Relaxed structures from a DFT study of the etch step *AlF + *F → AlF2(g) (the Al is an adatom, and takes F from the terrace) on RuAl(110) with 9.0 F per nm² on its terrace

They can include metastable forms and reference structures, such as a clean host or a free molecule. Learned potentials proposed many of the starting structures, and made any amorphous part.

A slab (Al33F10Ru32, net moment 0.4 μB), relaxed in r2SCAN+rVV10 with the first 32 atoms held:
75
Lattice="11.9071 0 0 -5.9535 8.4196 0 0 0 22.5" pbc="T T F"
Al 1.488 0 6
Al 4.465 0 6
Al 7.442 0 6
Al 10.419 0 6
Ru 0 2.105 6
Ru 2.977 2.105 6
Ru 5.954 2.105 6
Ru 8.93 2.105 6
Al -1.488 4.21 6
Al 1.488 4.21 6
Al 4.465 4.21 6
Al 7.442 4.21 6
Ru -2.977 6.315 6
Ru 0 6.315 6
Ru 2.977 6.315 6
Ru 5.954 6.315 6
Ru 0 0 8.105
Ru 2.977 0 8.105
Ru 5.954 0 8.105
Ru 8.93 0 8.105
Al -1.488 2.105 8.105
Al 1.488 2.105 8.105
Al 4.465 2.105 8.105
Al 7.442 2.105 8.105
Ru -2.977 4.21 8.105
Ru 0 4.21 8.105
Ru 2.977 4.21 8.105
Ru 5.954 4.21 8.105
Al -4.465 6.315 8.105
Al -1.488 6.315 8.105
Al 1.488 6.315 8.105
Al 4.465 6.315 8.105
Al -1.483 4.192 10.136
Al 4.389 4.158 10.084
Al 7.524 4.185 10.136
Al -4.535 8.386 10.128
Al -1.434 8.401 10.085
Al 1.501 8.397 10.137
Ru 0.024 2.1 10.25
Al 1.482 4.205 10.222
Ru 0 6.306 10.18
Ru 2.987 6.311 10.232
Al 4.473 8.412 10.206
Ru 2.957 2.053 10.318
Ru 5.966 2.13 10.288
Ru 8.915 2.086 10.26
Ru 5.95 6.244 10.332
Ru -2.986 6.341 10.277
Ru 3.034 0.059 12.063
Ru 5.884 4.338 12.057
Ru -0.012 8.41 12.148
Al 10.468 1.942 12.221
Ru -2.901 4.232 12.196
Ru 0.137 0 12.275
Ru 8.766 0.062 12.281
Ru -0.041 4.324 12.319
Ru 3.085 4.262 12.287
Al -1.439 6.386 12.328
Al 1.441 6.361 12.254
Al 4.392 6.619 12.309
Al 4.509 2.148 12.437
Al 1.503 2.279 12.443
Al 7.359 2.298 12.497
Al -4.339 6.29 12.491
F 3.194 1.781 13.646
F -1.522 3.039 13.599
F -2.795 6.17 13.646
F 5.83 2.105 13.705
F 4.197 5.624 13.736
F 0.664 1.482 13.786
F 8.285 1.526 13.792
F 6.609 6.885 13.831
F 1.712 6.437 14.231
Al 1.413 4.697 14.285
F 1.524 4.092 15.801

A slab (Al33F10Ru32, net moment 1.3 μB), relaxed in r2SCAN+rVV10 with the first 32 atoms held:
75
Lattice="11.9071 0 0 -5.9535 8.4196 0 0 0 22.5" pbc="T T F"
Al 1.488 0 6
Al 4.465 0 6
Al 7.442 0 6
Al 10.419 0 6
Ru 0 2.105 6
Ru 2.977 2.105 6
Ru 5.954 2.105 6
Ru 8.93 2.105 6
Al -1.488 4.21 6
Al 1.488 4.21 6
Al 4.465 4.21 6
Al 7.442 4.21 6
Ru -2.977 6.315 6
Ru 0 6.315 6
Ru 2.977 6.315 6
Ru 5.954 6.315 6
Ru 0 0 8.105
Ru 2.977 0 8.105
Ru 5.954 0 8.105
Ru 8.93 0 8.105
Al -1.488 2.105 8.105
Al 1.488 2.105 8.105
Al 4.465 2.105 8.105
Al 7.442 2.105 8.105
Ru -2.977 4.21 8.105
Ru 0 4.21 8.105
Ru 2.977 4.21 8.105
Ru 5.954 4.21 8.105
Al -4.465 6.315 8.105
Al -1.488 6.315 8.105
Al 1.488 6.315 8.105
Al 4.465 6.315 8.105
Al 1.492 4.193 10.033
Al 7.445 0.03 10.106
Al -1.483 4.213 10.137
Al 4.459 4.214 10.145
Al 7.438 4.195 10.071
Al -1.549 8.394 10.084
Al 4.527 8.4 10.09
Ru -0.038 2.085 10.226
Ru 3.02 2.08 10.227
Al -4.47 8.393 10.204
Ru -2.967 6.299 10.316
Ru 5.942 6.3 10.31
Ru -0.002 6.361 10.329
Ru 2.979 6.362 10.322
Ru 5.922 2.07 10.363
Ru 8.957 2.078 10.356
Ru 0.178 4.227 12.135
Ru 2.796 4.213 12.146
Ru 6.04 4.169 12.113
Ru 8.851 4.182 12.107
Ru -0.097 8.414 12.087
Ru 3.076 8.414 12.091
Ru 3.091 0.065 12.214
Ru 11.792 0.066 12.227
Al 1.487 1.999 12.21
Al -4.47 6.49 12.407
Al 7.451 1.972 12.472
Al -1.499 6.077 12.545
Al 4.481 6.059 12.52
Al 1.497 6.467 12.538
Al -1.433 2.338 12.607
Al 4.408 2.337 12.63
F 6.16 5.918 13.637
F -3.162 5.952 13.635
F 6.11 2.355 13.698
F 8.794 2.353 13.697
F -0.931 7.185 13.779
F 3.961 7.189 13.756
F -0.676 1.412 13.893
F 3.681 1.38 13.905
Al 1.496 4.431 14.313
F 1.508 6.23 14.394
F 1.429 3.827 15.834

A slab (Al33F10Ru32, net moment 1.4 μB), relaxed in r2SCAN+rVV10 with the first 32 atoms held:
75
Lattice="11.9071 0 0 -5.9535 8.4196 0 0 0 22.5" pbc="T T F"
Al 1.488 0 6
Al 4.465 0 6
Al 7.442 0 6
Al 10.419 0 6
Ru 0 2.105 6
Ru 2.977 2.105 6
Ru 5.954 2.105 6
Ru 8.93 2.105 6
Al -1.488 4.21 6
Al 1.488 4.21 6
Al 4.465 4.21 6
Al 7.442 4.21 6
Ru -2.977 6.315 6
Ru 0 6.315 6
Ru 2.977 6.315 6
Ru 5.954 6.315 6
Ru 0 0 8.105
Ru 2.977 0 8.105
Ru 5.954 0 8.105
Ru 8.93 0 8.105
Al -1.488 2.105 8.105
Al 1.488 2.105 8.105
Al 4.465 2.105 8.105
Al 7.442 2.105 8.105
Ru -2.977 4.21 8.105
Ru 0 4.21 8.105
Ru 2.977 4.21 8.105
Ru 5.954 4.21 8.105
Al -4.465 6.315 8.105
Al -1.488 6.315 8.105
Al 1.488 6.315 8.105
Al 4.465 6.315 8.105
Al 4.47 4.186 10.038
Al 10.474 0.024 10.122
Al -1.554 4.154 10.081
Al 1.544 4.19 10.103
Al -4.444 8.39 10.135
Al 1.429 8.38 10.074
Ru 2.948 2.078 10.232
Ru 6.001 2.07 10.231
Al 7.458 4.207 10.164
Al -1.509 8.398 10.207
Ru 0.024 2.129 10.323
Ru -2.953 6.31 10.297
Ru 5.94 6.33 10.257
Ru 2.964 6.367 10.339
Ru 8.884 2.041 10.353
Ru 0.008 6.262 10.377
Ru 8.867 0.022 12.072
Ru 5.755 4.181 12.147
Ru -0.02 4.301 12.05
Ru 6.073 0.045 12.182
Ru 0.062 0.057 12.164
Al 4.448 1.994 12.223
Ru -2.867 4.222 12.193
Ru 3.135 4.268 12.151
Ru 2.858 0.062 12.257
Al 7.39 6.08 12.3
Al -1.465 2.076 12.418
Al -1.504 6.535 12.516
Al 4.537 6.478 12.487
Al 1.54 2.338 12.574
Al 7.408 2.35 12.613
Al 1.616 6.16 12.738
F -4.606 7.22 13.631
F -0.077 2.05 13.659
F 9.133 2.365 13.696
F 0.019 6.119 13.681
F -2.461 5.72 13.767
F 6.717 1.342 13.868
F 2.432 1.511 13.865
F 2.312 7.266 13.9
Al 4.478 4.475 14.315
F 4.704 6.256 14.358
F 4.413 3.896 15.845
